Relaxed crystal structures

LuZnIn (P63mc), relaxed in r2SCAN:
{"group": "P6_3mc", "cell": {"a": 4.564, "c": 7.123}, "sites": [["Lu", "2a", 0, 0, 0.25], ["Zn", "2b", "1/3", "2/3", 0.0617], ["In", "2b", "1/3", "2/3", 0.4742]]}

LaZnIn (P63mc), relaxed in r2SCAN:
{"group": "P6_3mc", "cell": {"a": 4.774, "c": 7.843}, "sites": [["La", "2a", 0, 0, 0.25], ["Zn", "2b", "1/3", "2/3", 0.0503], ["In", "2b", "1/3", "2/3", 0.4742]]}

LaZnIn (P63/mmc), relaxed in r2SCAN:
{"group": "P6_3/mmc", "cell": {"a": 4.743, "c": 8.019}, "sites": [["La", "2a", 0, 0, 0], ["Zn", "2c", "1/3", "2/3", 0.25], ["In", "2d", "1/3", "2/3", 0.75]]}

BaInGa (P63mc), relaxed in r2SCAN:
{"group": "P6_3mc", "cell": {"a": 5.003, "c": 8.422}, "sites": [["Ba", "2a", 0, 0, 0.25], ["Ga", "2b", "1/3", "2/3", 0.0535], ["In", "2b", "1/3", "2/3", 0.4706]]}

BaInGa (P63/mmc), relaxed in r2SCAN:
{"group": "P6_3/mmc", "cell": {"a": 4.663, "c": 10.404}, "sites": [["Ba", "2a", 0, 0, 0], ["Ga", "2c", "1/3", "2/3", 0.25], ["In", "2d", "1/3", "2/3", 0.75]]}

CaInGa (P63/mmc), no spin, relaxed in r2SCAN:
{"group": "P6_3/mmc", "cell": {"a": 4.647, "c": 7.873}, "sites": [["Ca", "2a", 0, 0, 0], ["Ga", "2c", "1/3", "2/3", 0.25], ["In", "2d", "1/3", "2/3", 0.75]]}

LaInGa (P63/mmc), relaxed in r2SCAN:
{"group": "P6_3/mmc", "cell": {"a": 4.532, "c": 9.052}, "sites": [["La", "2a", 0, 0, 0], ["Ga", "2c", "1/3", "2/3", 0.25], ["In", "2d", "1/3", "2/3", 0.75]]}

HfInB (P-3m1), no spin, relaxed in r2SCAN:
{"group": "P-3m1", "cell": {"a": 3.215, "c": 10.933}, "sites": [["Hf", "2c", 0, 0, 0.151], ["B", "2d", "1/3", "2/3", -0.0008], ["In", "2d", "1/3", "2/3", 0.3795]]}

TiInB (R-3m), relaxed in r2SCAN:
{"group": "R-3m", "cell": {"a": 3.13, "c": 30.854}, "sites": [["Ti", "6c", 0, 0, 0.0487], ["B", "6c", 0, 0, 0.3336], ["In", "6c", 0, 0, 0.209]]}

YCuIn (P-62m), no spin, relaxed in r2SCAN:
{"group": "P-62m", "cell": {"a": 7.487, "c": 3.878}, "sites": [["Y", "3f", 0.4096, 0, 0], ["Cu", "1a", 0, 0, 0], ["Cu", "2d", "1/3", "2/3", 0.5], ["In", "3g", 0.7449, 0, 0.5]]}

YAuIn (P-62m), no spin, relaxed in r2SCAN:
{"group": "P-62m", "cell": {"a": 7.756, "c": 3.935}, "sites": [["Y", "3f", 0.4034, 0, 0], ["Au", "1a", 0, 0, 0], ["Au", "2d", "1/3", "2/3", 0.5], ["In", "3g", 0.7378, 0, 0.5]]}

ScCuIn (P-62m), relaxed in r2SCAN:
{"group": "P-62m", "cell": {"a": 7.318, "c": 3.578}, "sites": [["Sc", "3f", 0.4018, 0, 0], ["Cu", "1a", 0, 0, 0], ["Cu", "2d", "1/3", "2/3", 0.5], ["In", "3g", 0.7331, 0, 0.5]]}
